Relaxed structures: amorphous SiO2/HfO2 with an oxide layer of 50% Nb and 50% Pa

Each slab has the added oxide between SiO2 below and HfO2 above. Learned potentials melted, quenched and relaxed it. DFT then relaxed only its middle, for up to 12 steps.

A slab (Hf24Nb4O116Pa4Si24), relaxed in r2SCAN:
172
Lattice="10.5 0 0 0 10.5 0 0 0 30" pbc="T T F"
O 7.487 4.775 5.281
O 4.785 4.361 5.39
O 6.222 2.207 5.553
O 9.976 4.324 5.714
O 9.567 6.902 5.746
O 2.153 3.563 5.75
Si 6.265 3.812 5.839
O 0.274 1.742 6.04
Si 8.825 5.439 6.044
O 1.538 8.068 5.966
O 9.984 9.557 6.135
O 6.051 10.086 6.113
O 8.296 1.01 6.207
Si 0.625 3.317 6.284
Si 3.409 4.463 6.273
O 2.889 5.972 6.295
O 4.306 8.141 6.37
Si 6.728 1.001 6.537
Si 10.488 8.053 6.484
Si 9.77 0.587 6.627
Si 2.859 7.511 6.735
Si 5.507 8.925 7.116
O 6.395 3.799 7.46
O 8.242 5.737 7.53
O 6.797 7.999 7.554
O 0.604 3.731 7.838
O 3.838 4.085 7.807
O 0.049 7.833 8.136
O 9.853 0.628 8.234
O 6.477 1.127 8.165
Si 7.15 6.618 8.347
O 2.609 7.785 8.318
O 4.895 9.647 8.435
Si 5.287 4.387 8.469
O 5.663 5.964 8.535
Si 1.27 8.027 9.185
Si 5.718 0.224 9.301
Si 0.689 3.293 9.367
Si 0.31 0.403 9.528
O 1.27 9.617 9.548
O 1.306 1.748 9.594
O 7.598 7.2 9.812
O 9.679 3.269 9.927
O 5.32 3.901 10.031
O 4.662 1.127 10.142
O 6.788 9.841 10.149
O 1.794 4.169 10.153
O 1.125 7.024 10.436
O 9.885 0.334 10.819
Si 6.804 8.315 10.754
O 5.241 7.833 10.887
Pa 3.372 2.522 11.139
Si 9.255 3.642 11.467
O 7.639 3.809 11.47
Si 6.066 4.117 11.57
O 10.13 4.957 11.757
Nb 1.476 5.631 11.771
O 3.31 6.227 11.766
O 5.828 5.607 12.116
Si 4.759 6.852 12.079
Si 9.627 0.783 12.342
O 5.109 3.051 12.317
O 7.374 8.349 12.251
O 9.769 2.413 12.404
O 2.722 1.427 12.598
O 2.232 3.912 12.614
O 8.148 0.38 12.767
O 0.173 0.009 13.328
O 0.97 6.535 13.355
O 4.733 7.725 13.462
O 5.922 0.63 14.092
Pa 7.385 9.464 14.114
Hf 2.332 2.621 14.325
O 9.335 4.669 14.349
O 8.974 7.823 14.399
O 6.922 3.361 14.58
Nb 10.074 6.41 14.65
O 3.985 3.621 14.912
Si 0.133 0.194 14.961
Nb 5.462 2.124 15.084
Si 4.342 7.617 15.057
O 0.692 1.709 15.152
O 3.544 1.244 15.285
O 3.216 6.49 15.268
O 9.064 0.076 15.372
Si 8.166 4.059 15.351
O 1.494 4.069 15.656
O 5.749 7.266 15.82
O 3.97 9.036 15.782
O 1.076 9.749 15.892
O 7.74 5.493 16.012
O 6.894 9.664 16.117
O 0.349 6.756 16.266
O 8.883 3.008 16.36
Hf 3.218 4.904 16.379
O 6.186 1.736 16.673
O 5.132 4.638 16.887
Hf 2.735 0.279 17.015
Hf 0.379 2.941 17.047
Hf 5.433 8.815 17.321
Pa 8.205 0.655 17.531
O 2.22 2.134 17.478
Nb 6.475 5.768 17.474
Hf 0.412 8.364 17.582
O 10.151 1.124 17.664
O 9.071 8.97 17.83
O 4.169 7.26 17.958
O 4.274 10.309 18.195
O 6.769 7.52 18.312
O 7.567 4.664 18.402
O 2.795 5.087 18.448
O 1.793 9.589 18.44
O 0.191 4.257 18.508
O 6.626 9.993 18.586
Si 3.813 6.232 19.165
O 0.656 7.495 19.268
O 5.228 5.433 19.404
O 8.816 2.592 19.608
O 8.747 0.068 19.66
Hf 8.035 8.534 19.66
O 5.496 1.912 19.937
Hf 8.889 4.805 19.937
O 1.247 2.065 20.032
Hf 1.699 3.954 20.007
O 8.676 6.737 20.045
Hf 5.251 0.003 20.139
O 3.087 6.964 20.372
Hf 1.885 8.622 20.429
Hf 5.425 3.728 20.59
Pa 9.909 1.393 20.742
O 3.563 9.771 20.913
O 3.506 4.144 20.972
O 0.098 4.424 21.046
O 6.811 9.494 20.992
O 0.307 9.858 21.044
O 7.238 4.361 21.065
O 1.865 3.013 22.683
O 5.367 3.01 22.681
O 8.862 3.012 22.68
O 1.869 8.263 22.687
O 5.362 8.261 22.68
O 8.864 8.261 22.683
O 1.864 0.29 22.879
O 5.362 0.289 22.88
O 8.864 0.287 22.877
O 1.865 5.541 22.877
O 5.365 5.538 22.875
O 8.865 5.54 22.877
Hf 0.114 4.428 23.165
Hf 3.614 4.426 23.163
Hf 7.114 4.426 23.164
Hf 0.114 9.677 23.168
Hf 3.613 9.675 23.169
Hf 7.112 9.676 23.165
Hf 1.864 1.763 24.267
Hf 5.364 1.763 24.268
Hf 8.863 1.764 24.265
Hf 1.866 7.012 24.269
Hf 5.365 7.013 24.265
Hf 8.865 7.013 24.268
O 0.111 3.06 24.638
O 3.615 3.058 24.639
O 7.114 3.06 24.641
O 0.113 8.309 24.643
O 3.617 8.308 24.645
O 7.112 8.309 24.64
O 0.113 0.618 24.692
O 3.612 0.617 24.694
O 7.114 0.618 24.69
O 0.115 5.867 24.692
O 3.616 5.865 24.69
O 7.115 5.867 24.689

A slab (Hf24Nb4O116Pa4Si24), relaxed in r2SCAN:
172
Lattice="10.5 0 0 0 10.5 0 0 0 30" pbc="T T F"
O 8.751 1.072 5.318
O 0.899 1.515 5.434
O 9.747 3.645 5.525
O 7.981 8.925 5.595
O 6.188 0.344 5.795
O 3.649 1.097 5.849
O 9.071 6.394 5.802
Si 9.928 2.061 5.905
Si 7.746 10.481 6.035
O 7.373 4.471 6.174
Si 8.949 4.845 6.307
Si 2.13 1.106 6.433
Si 8.864 7.868 6.477
Si 5.07 1.144 6.648
O 10.311 8.581 6.556
O 5.533 2.681 6.814
O 1.906 10.106 7.01
Si 6.373 3.944 7.325
O 9.815 1.931 7.534
O 8.029 0.079 7.641
O 2.064 2.247 7.566
O 5.334 5.141 7.665
Si 0.784 9.171 7.693
O 9.45 4.824 7.864
O 8.181 7.773 7.962
O 4.922 0.519 8.148
O 1.421 7.861 8.378
Si 9.256 0.728 8.473
O 7.304 3.575 8.618
O 10.433 10.126 8.705
O 3.167 4.187 8.815
Si 4.35 5.271 8.934
Si 2.384 2.801 9.03
O 3.718 6.763 9.013
Si 8.502 4.576 9.16
Si 7.806 7.469 9.478
Si 4.402 0.672 9.649
O 7.686 5.887 9.57
Si 2.197 7.063 9.572
O 3.182 1.696 9.846
O 8.711 1.279 9.91
O 1.096 3.111 9.909
O 1.274 5.79 9.957
O 3.814 9.754 10.125
O 5.2 4.837 10.216
O 6.424 7.928 10.221
O 9.013 8.112 10.333
O 9.531 4.404 10.4
O 5.562 1.261 10.572
Si 0.63 4.464 10.632
O 2.494 7.765 11.022
Si 3.489 8.979 11.489
Si 8.569 1.266 11.557
Si 5.85 4.7 11.679
O 7.422 4.405 11.834
Si 6.138 7.649 11.825
Si 8.934 8.655 11.851
O 8.841 10.235 11.973
Si 5.556 1.812 12.111
O 9.586 2.299 12.239
O 0.978 4.449 12.213
O 4.887 8.59 12.201
O 5.133 3.383 12.323
O 5.622 6.19 12.295
O 7.164 1.656 12.353
O 7.589 7.974 12.54
O 10.341 8.235 12.504
O 2.572 9.678 12.616
O 4.474 0.98 12.962
Pa 8.805 3.96 13.428
O 2.313 2.634 13.752
Si 1.461 4.035 13.755
Nb 2.741 0.765 13.905
O 9.722 6.068 13.894
Pa 1.228 7.982 14.002
O 2.178 5.379 14.348
O 0.082 3.655 14.508
O 1.116 10.149 14.472
O 7.34 5.437 14.581
O 7.823 2.984 15.04
O 2.991 7.931 14.998
Nb 8.493 6.877 15.146
O 3.466 0.345 15.448
O 10.102 8.205 15.378
O 7.34 8.367 15.365
O 4.817 4.928 15.906
Hf 3.034 5.85 16.222
Pa 6.569 4.072 16.311
O 8.344 10.49 16.447
O 5.602 9.952 16.474
O 0.987 1.615 16.572
Si 7.093 9.428 16.591
Pa 10.449 10.137 16.627
O 5.396 2.452 16.788
O 1.842 4.26 16.796
O 8.509 6.231 16.843
Hf 3.758 9.257 16.785
O 1.625 6.969 16.97
O 4.593 7.341 17.026
O 1.755 9.606 17.165
Nb 1.33 2.887 17.83
O 7.26 8.682 18.057
O 3.81 0.107 18.383
O 9.974 3.309 18.38
O 7.205 3.46 18.391
O 10.139 8.469 18.414
O 10.037 0.625 18.621
Hf 4.956 1.747 18.584
O 3.134 2.733 18.576
O 3.373 5.589 18.559
O 6.575 6.018 18.654
O 6.812 0.832 18.781
O 10.181 5.972 18.841
Nb 4.85 6.952 18.937
Hf 8.487 7.138 18.852
Hf 1.354 7.16 18.927
O 3.234 8.181 18.956
Hf 8.518 1.963 19.057
O 1.357 3.398 19.962
O 5.081 3.261 20.061
Hf 3.218 4.267 20.118
Hf 6.748 4.505 20.144
O 5.459 8.316 20.079
Hf 6.798 9.809 20.142
Hf 10.194 4.503 20.172
Hf 10.213 9.774 20.154
Hf 3.074 9.873 20.185
O 8.461 8.578 20.347
O 1.324 8.59 20.393
O 4.931 0.452 20.625
O 1.514 0.558 20.582
O 8.482 3.311 20.552
O 4.901 5.749 20.597
O 1.567 5.817 20.588
O 8.357 5.87 20.564
O 8.506 0.618 20.66
O 3.216 4.658 22.271
O 6.718 4.659 22.269
O 10.225 4.666 22.274
O 3.218 9.91 22.267
O 6.722 9.909 22.267
O 10.217 9.915 22.269
O 3.219 1.936 22.463
O 6.721 1.935 22.463
O 10.22 1.943 22.46
O 3.219 7.185 22.465
O 6.721 7.185 22.464
O 10.221 7.191 22.463
Hf 1.467 0.825 22.749
Hf 4.969 0.822 22.751
Hf 8.471 0.823 22.752
Hf 1.469 6.072 22.758
Hf 4.969 6.072 22.754
Hf 8.472 6.074 22.753
Hf 3.219 3.407 23.854
Hf 6.72 3.407 23.852
Hf 10.221 3.409 23.855
Hf 3.221 8.659 23.851
Hf 6.722 8.658 23.852
Hf 10.221 8.661 23.853
O 1.47 4.702 24.234
O 4.968 4.7 24.227
O 8.467 4.701 24.224
O 1.468 9.953 24.222
O 4.969 9.951 24.223
O 8.468 9.952 24.227
O 1.468 2.259 24.278
O 4.97 2.259 24.277
O 8.472 2.26 24.28
O 1.47 7.513 24.281
O 4.971 7.51 24.278
O 8.472 7.51 24.28

A slab (Hf24Nb4O116Pa4Si24), relaxed in r2SCAN:
172
Lattice="10.5 0 0 0 10.5 0 0 0 31" pbc="T T F"
O 8.5 3.417 5.497
O 6.526 1.433 6.015
Si 7.221 2.867 6.417
O 3.839 0.305 6.585
O 5.876 3.805 6.63
Si 9.366 3.855 6.887
Si 5.399 0.698 6.982
O 9.153 5.465 7.039
O 0.466 3.497 7.106
O 6.089 9.77 7.249
O 1.533 9.385 7.436
Si 2.679 0.043 7.733
O 3.312 3.668 7.73
O 8.234 2.994 7.769
O 7.688 7.738 7.827
Si 4.943 3.433 7.94
O 1.906 1.447 7.965
Si 1.785 3.06 8.032
O 5.182 1.82 8.172
Si 8.811 6.591 8.16
O 10.291 7.312 8.352
Si 6.584 8.789 8.417
Si 1.046 8.331 8.615
O 5.242 8.067 9.039
O 5.672 4.279 9.12
O 2.461 7.602 9.058
O 3.459 9.999 9.079
O 8.081 5.749 9.357
O 1.367 3.552 9.528
O 7.314 9.8 9.466
Si 3.756 8.474 9.611
O 0.505 9.265 9.829
Si 6.818 4.938 10.005
O 3.714 3.128 10.871
O 7.525 3.789 10.904
Si 2.102 3.56 10.957
O 6 5.879 11.043
Si 7.636 9.916 11.075
O 3.845 8.478 11.21
Si 0.125 8.844 11.383
O 7.865 0.943 11.543
O 9.857 4.844 11.497
O 0.427 7.246 11.489
O 8.997 9.097 11.493
O 1.88 4.983 11.701
O 4.052 0.484 11.773
O 1.798 2.199 11.876
O 6.271 9.441 11.883
Si 3.435 1.949 12.001
Si 8.489 4.279 12.108
Si 0.514 5.774 12.118
Si 4.676 9.511 12.142
O 1.06 9.504 12.579
Si 6.122 5.75 12.658
O 7.728 5.48 12.925
Si 7.92 1.614 13.023
O 8.788 2.977 12.996
O 5.366 7.083 13.153
O 5.41 4.462 13.345
O 6.42 1.982 13.514
O 3.859 2.409 13.478
O 0.319 5.848 13.715
O 4.136 9.237 13.687
Si 5.265 3.001 14.011
O 8.629 0.614 14.063
Nb 2.114 9.854 14.261
Nb 4.737 7.591 14.927
O 0.74 0.441 14.974
Si 10.29 5.567 15.21
O 3.656 6.165 15.272
O 6.415 6.799 15.286
O 2.121 8.446 15.334
O 9.917 4.005 15.425
O 3.123 0.545 15.474
O 5.177 3.037 15.623
O 8.932 6.344 15.585
O 7.323 9.514 15.746
Pa 9.247 0.126 16.01
O 0.978 6.005 16.22
O 2.294 3.293 16.264
Si 7.513 6.31 16.343
O 9.937 8.582 16.334
O 8.06 2.264 16.476
Nb 1.901 1.481 16.602
O 4.974 8.412 16.628
Si 9.38 3.219 16.729
O 7.083 4.818 16.786
Hf 2.912 5.084 16.766
O 10.451 1.994 16.893
Nb 6.634 9.21 17.389
Pa 6.126 3.052 17.517
O 1.026 10.202 17.512
Pa 0.9 8.016 17.607
O 5.615 0.268 17.693
O 7.524 7.312 17.651
O 4.658 4.862 17.824
O 8.359 10.316 17.91
O 9.175 4.181 18.003
O 2.426 1.531 18.345
O 2.235 6.135 18.298
O 4.776 2.38 18.935
O 2.041 8.544 19.29
O 10.385 6.812 19.403
Hf 1.463 0.18 19.593
O 7.105 1.589 19.594
O 6.783 4.128 19.55
O 6.736 9.421 19.635
O 10.171 9.406 19.638
Hf 5.256 0.508 19.707
O 10.27 1.462 19.673
Pa 8.6 5.486 19.692
Hf 4.94 5.28 19.832
O 3.148 4.189 19.871
Hf 8.656 0.308 19.986
O 0.005 4.378 20.064
O 6.48 6.604 20.14
O 3.462 10.293 20.113
Hf 1.678 5.59 20.203
O 3.759 6.719 20.487
O 1.749 1.713 21.133
Hf 10.35 8.158 21.213
Hf 3.156 8.486 21.183
Hf 3.386 2.835 21.308
Hf 6.909 2.843 21.261
Hf 10.463 2.778 21.264
O 8.66 6.99 21.303
Hf 6.884 8.195 21.263
O 5.146 1.67 21.432
O 8.636 1.734 21.57
O 8.448 4.293 21.605
O 1.481 7.032 21.567
O 5.125 4.257 21.653
O 5.101 9.143 21.708
O 8.523 9.511 21.664
O 1.42 9.594 21.683
O 1.663 4.177 21.836
O 3.315 3.078 23.375
O 6.812 3.081 23.377
O 10.318 3.085 23.373
O 3.317 8.329 23.366
O 6.816 8.333 23.37
O 10.316 8.335 23.374
O 3.318 0.356 23.568
O 6.819 0.36 23.563
O 10.318 0.361 23.56
O 3.316 5.603 23.562
O 6.818 5.608 23.565
O 10.315 5.612 23.571
Hf 1.563 4.493 23.857
Hf 5.066 4.489 23.856
Hf 8.567 4.495 23.858
Hf 1.567 9.743 23.852
Hf 5.068 9.743 23.852
Hf 8.568 9.744 23.853
Hf 3.318 7.077 24.95
Hf 3.317 1.826 24.959
Hf 6.818 1.826 24.958
Hf 10.318 1.828 24.955
Hf 6.818 7.079 24.953
Hf 10.317 7.082 24.959
O 1.563 3.12 25.331
O 5.062 3.122 25.335
O 8.569 3.12 25.328
O 1.569 8.372 25.325
O 5.066 8.371 25.324
O 8.566 8.374 25.326
O 1.566 0.678 25.381
O 5.07 0.68 25.38
O 8.568 0.678 25.381
O 1.569 5.931 25.382
O 5.067 5.93 25.376
O 8.565 5.932 25.387

A slab (Hf24Nb4O116Pa4Si24), relaxed in r2SCAN:
172
Lattice="10.5 0 0 0 10.5 0 0 0 30" pbc="T T F"
O 1.021 2.878 5.431
O 8.848 3.365 5.411
O 9.662 0.844 5.561
O 3.728 3.622 5.596
O 1.872 5.429 5.618
O 8.555 5.945 5.641
O 8.934 8.699 5.558
O 5.6 1.878 5.899
O 6.349 4.383 5.893
Si 10.038 2.383 5.951
Si 2.183 3.877 6.026
Si 7.954 4.515 6.157
O 3.03 7.819 6.245
Si 5.149 3.364 6.345
Si 8.817 10.15 6.293
Si 9.135 7.288 6.36
O 4.617 9.996 6.413
O 7.244 10.468 6.41
O 0.26 7.228 6.537
Si 1.817 6.752 6.573
Si 5.798 0.552 6.79
Si 4.233 8.568 7.08
O 5.679 7.827 7.275
O 10.024 2.492 7.579
O 2.139 3.711 7.647
O 8.223 7.359 7.719
O 8.171 4.303 7.772
O 9.385 9.998 7.794
O 4.959 3.397 7.972
O 2.187 6.271 8.084
O 5.723 0.973 8.372
Si 6.803 7.678 8.444
Si 9.48 3.697 8.521
O 0.044 4.913 8.623
O 3.749 8.803 8.594
O 1.15 9.013 8.592
Si 1.66 4.864 8.68
Si 5.446 2.39 9.13
Si 10.202 9.527 9.076
O 2.77 0.477 9.305
Si 2.506 9.399 9.344
O 6.258 6.446 9.385
O 6.982 8.912 9.479
O 6.757 2.893 9.931
O 9.481 2.907 9.918
O 10.36 0.358 10.053
O 9.447 8.529 10.108
O 4.257 2.356 10.239
O 2.198 4.867 10.219
Si 2.932 1.51 10.528
O 1.526 2.29 10.484
Si 10.474 1.842 10.639
Si 7.964 8.666 10.79
O 2.31 8.867 10.848
Si 6.23 6.385 11.014
O 7.577 7.217 11.447
Si 6.868 3.48 11.458
O 6.032 4.857 11.488
O 4.988 7.119 11.74
Si 1.981 4.849 11.845
O 7.703 9.868 11.834
O 3.216 0.608 11.903
O 8.31 3.993 11.954
O 0.354 4.778 12.123
O 10.127 2.132 12.212
Si 2.566 9.618 12.241
O 6.316 2.266 12.386
O 2.553 3.509 12.551
Si 9.745 3.688 12.61
O 2.686 6.161 12.566
Si 3.977 7.09 13.006
O 3.577 8.7 13.082
O 1.264 9.826 13.143
Pa 6.365 0.347 13.279
O 9.571 3.792 14.218
O 4.373 4.462 14.21
O 6.082 9.287 14.394
Pa 3.2 2.897 14.522
O 4.615 6.923 14.517
O 4.817 1.246 14.677
O 7.394 1.366 14.859
Hf 1.313 10.105 15.064
O 1.69 1.494 15.164
O 7.006 4.803 15.188
O 10.087 9.231 15.656
Nb 8.726 4.333 15.812
O 2.975 9.469 15.836
Hf 5.173 5.254 15.922
O 9.272 6.146 15.979
O 2.164 3.985 16.062
Nb 6.035 1.752 16.194
Pa 4.848 8.43 16.177
O 4.728 3.179 16.314
O 6.438 7.033 16.571
O 1.315 7.154 16.56
Nb 10.102 7.706 16.711
O 6.096 10.422 16.839
O 7.38 3.052 16.878
O 9.991 3.389 16.888
O 3.996 6.696 16.974
Pa 1.393 3.336 17.86
O 5.8 4.919 18.236
O 8.717 7.993 18.156
O 0.463 1.212 18.264
O 0.459 5.382 18.265
O 3.004 1.466 18.409
O 5.789 1.791 18.378
O 0.6 8.668 18.35
O 8.279 4.995 18.455
O 3.223 8.689 18.511
O 2.936 4.967 18.566
Hf 7.001 6.715 18.572
Hf 1.992 6.779 18.572
O 6.042 8.594 18.577
O 8.203 1.597 18.743
Hf 6.877 10.475 18.811
Nb 7.124 3.359 18.88
Hf 1.851 10.301 18.889
O 0.301 3.301 19.831
Hf 9.801 1.486 19.94
Hf 9.772 5.158 19.932
Hf 4.301 1.678 19.956
Hf 4.391 5.008 19.95
Hf 4.543 8.518 20.034
Hf 9.762 8.484 19.981
O 5.63 6.704 20.092
O 5.713 3.36 20.222
O 0.496 6.857 20.184
O 5.536 10.449 20.215
O 8.337 10.091 20.274
O 0.409 10.263 20.341
O 8.347 3.413 20.422
O 3.164 6.841 20.381
O 8.369 6.808 20.383
O 3.178 3.291 20.493
O 3.092 10.36 20.484
O 4.265 1.56 22.103
O 9.512 1.557 22.083
O 4.263 5.059 22.102
O 9.513 5.052 22.087
O 4.266 8.554 22.101
O 9.513 8.558 22.085
O 1.737 1.556 22.29
O 6.984 1.553 22.287
O 1.739 5.053 22.292
O 6.984 5.055 22.28
O 1.74 8.558 22.291
O 6.985 8.553 22.277
Hf 2.855 3.304 22.588
Hf 8.102 3.305 22.565
Hf 2.856 6.806 22.585
Hf 8.104 6.804 22.565
Hf 2.854 10.307 22.584
Hf 8.101 10.304 22.564
Hf 0.261 1.554 23.673
Hf 5.52 1.552 23.684
Hf 0.265 5.051 23.675
Hf 5.521 5.054 23.681
Hf 0.264 8.555 23.672
Hf 5.522 8.551 23.68
O 9.47 3.304 24.04
O 9.471 6.805 24.039
O 9.469 10.31 24.038
O 1.412 3.301 24.109
O 4.226 3.308 24.061
O 6.669 3.305 24.098
O 1.411 6.804 24.102
O 4.225 6.806 24.061
O 6.669 6.804 24.096
O 1.41 10.305 24.105
O 4.225 10.307 24.056
O 6.668 10.298 24.098

A slab (Hf24Nb4O116Pa4Si24), relaxed in r2SCAN:
172
Lattice="10.5 0 0 0 10.5 0 0 0 30" pbc="T T F"
O 0.058 4.29 5.228
O 0.013 8.662 5.22
O 9.067 2.102 5.336
O 8.322 10.027 5.299
O 1.52 6.485 5.471
O 8.272 7.332 5.494
O 6.614 1.457 5.617
O 2.605 4.09 5.593
O 2.578 8.879 5.56
O 8.034 4.657 5.69
Si 9.26 3.594 5.897
Si 1.286 8.006 5.948
Si 9.034 8.709 5.869
Si 8.101 0.973 5.972
Si 1.323 4.971 5.968
O 4.821 10.1 5.983
O 4.25 2.17 6.077
O 4.728 7.453 6.114
O 4.949 4.838 6.415
Si 3.943 8.838 6.41
Si 5.319 1.043 6.473
Si 3.852 3.66 6.505
Si 8.076 6.075 6.497
Si 5.199 6.271 7.12
O 6.773 6.34 7.381
O 9.481 3.463 7.514
O 9.126 8.83 7.494
O 8.233 0.871 7.595
O 1.112 4.947 7.596
O 9.29 6.03 7.579
O 1.049 8.034 7.561
O 3.565 8.89 7.989
O 5.707 0.946 8.063
O 3.523 3.583 8.065
Si 10.117 4.784 8.218
Si 10.39 8.672 8.496
O 4.507 6.543 8.567
Si 7.152 0.854 8.814
O 1.491 1.993 8.842
O 0.21 10.202 8.907
Si 3.998 7.936 9.203
Si 2.742 2.968 9.305
O 7.377 2.214 9.684
O 10.142 4.786 9.795
O 10.156 7.803 9.824
Si 0.95 0.76 9.859
O 5.259 8.614 9.902
O 7.316 10.141 9.862
O 3.801 2.102 10.188
O 2.24 4.2 10.255
O 2.811 7.878 10.274
O 7.634 7.634 10.492
Si 6.625 8.894 10.638
O 2.027 10.38 10.723
O 10.465 1.408 10.998
Si 9.133 7.674 11.062
Si 7.277 2.775 11.198
Si 9.749 4.774 11.335
O 5.777 3.375 11.429
Si 2.46 8.971 11.442
O 8.406 3.925 11.476
Si 4.411 2.479 11.643
Si 2.207 4.387 11.861
O 9.484 6.29 11.87
O 9.28 8.837 12.182
O 6.341 9.093 12.217
O 7.646 1.615 12.27
O 0.548 4.289 12.265
O 3.192 3.226 12.435
O 1.393 8.28 12.404
O 3.742 9.304 12.355
O 4.886 1.251 12.545
O 2.784 5.725 12.506
Pa 9.755 1.231 13.032
Si 5.041 8.82 13.175
O 4.787 7.284 13.617
Nb 10.392 8.268 13.732
O 1.164 1.804 13.988
O 9.337 3.109 14.119
O 0.184 9.973 14.201
Pa 5.986 1.245 14.369
O 0.891 6.572 14.355
O 8.358 0.752 14.523
Pa 3.123 6.333 14.541
O 5.314 9.751 14.483
O 6.318 3.353 14.618
Hf 0.046 4.642 14.763
O 1.977 4.288 14.918
O 9.134 7.784 14.981
O 3.93 1.889 15.137
O 7.179 6.128 15.233
Nb 2.18 2.179 15.517
O 3.213 7.962 15.821
Nb 6.367 4.703 15.971
Hf 8.743 2.007 16.092
O 4.439 5.14 16.078
O 0.109 3.091 16.257
O 6.729 1.221 16.42
O 9.961 5.59 16.479
O 1.91 0.702 16.705
O 7.979 3.742 16.709
Hf 8.399 7.058 16.768
O 0.913 8.665 17.22
O 9.466 0.676 17.267
O 2.38 3.2 17.292
O 7.991 8.995 17.268
Hf 2.726 9.248 17.266
O 7.071 5.855 17.72
O 5.681 3.629 17.782
Hf 0.413 4.316 17.866
Nb 3.936 4.275 18.12
O 1.939 5.583 18.109
Hf 9.92 9.466 18.218
O 3.751 0.303 18.348
Pa 6.819 0.052 18.44
O 9.334 7.482 18.713
Hf 2.199 1.589 18.847
Hf 7.448 4.135 18.811
O 5.612 9.055 18.848
O 8.032 2.205 18.926
O 0.463 2.748 19.128
O 4.335 5.759 19.132
O 3.033 8.438 19.128
O 9.416 4.867 19.216
O 0.599 0.189 19.403
O 3.554 3.086 19.435
O 8.561 10.238 19.634
Hf 2.563 6.515 19.703
Hf 9.558 1.484 20.058
Hf 4.194 9.936 20.223
O 5.889 0.554 20.431
Hf 9.51 6.483 20.439
O 2.734 0.926 20.669
O 7.044 4.442 20.67
O 0.814 7.352 20.667
O 2.162 5.055 20.945
O 8.357 1.683 21.694
O 0.354 2.103 21.796
O 3.232 9.424 21.94
O 10.408 5.334 22.009
O 8.324 6.52 22.1
O 4.907 5.734 22.216
O 8.496 9.351 22.155
O 5.811 9.108 22.297
Hf 1.7 0.558 22.497
Hf 1.415 3.903 22.462
Hf 6.399 4.216 22.482
Hf 6.841 0.454 22.564
O 5.704 2.294 22.637
Hf 1.306 7.165 22.719
O 0.848 9.134 22.833
O 2.727 2.454 22.988
Hf 6.978 7.638 23.244
Hf 9.398 2.139 23.407
O 8.032 3.634 23.529
O 2.343 5.36 23.468
Hf 9.187 5.447 23.624
Hf 4.186 9.274 23.7
O 6.909 5.71 23.931
O 2.89 7.688 23.926
Hf 9.571 9.418 23.866
O 0.219 0.69 24.018
O 10.494 3.828 24.05
Hf 4.197 5.947 24.031
O 8.221 0.596 24.073
Hf 4.313 2.045 24.07
O 10.27 7.107 24.11
O 2.991 0.336 24.23
O 5.505 0.355 24.19
O 4.644 3.995 24.545
O 5.275 7.66 24.464
O 8.037 8.396 24.637
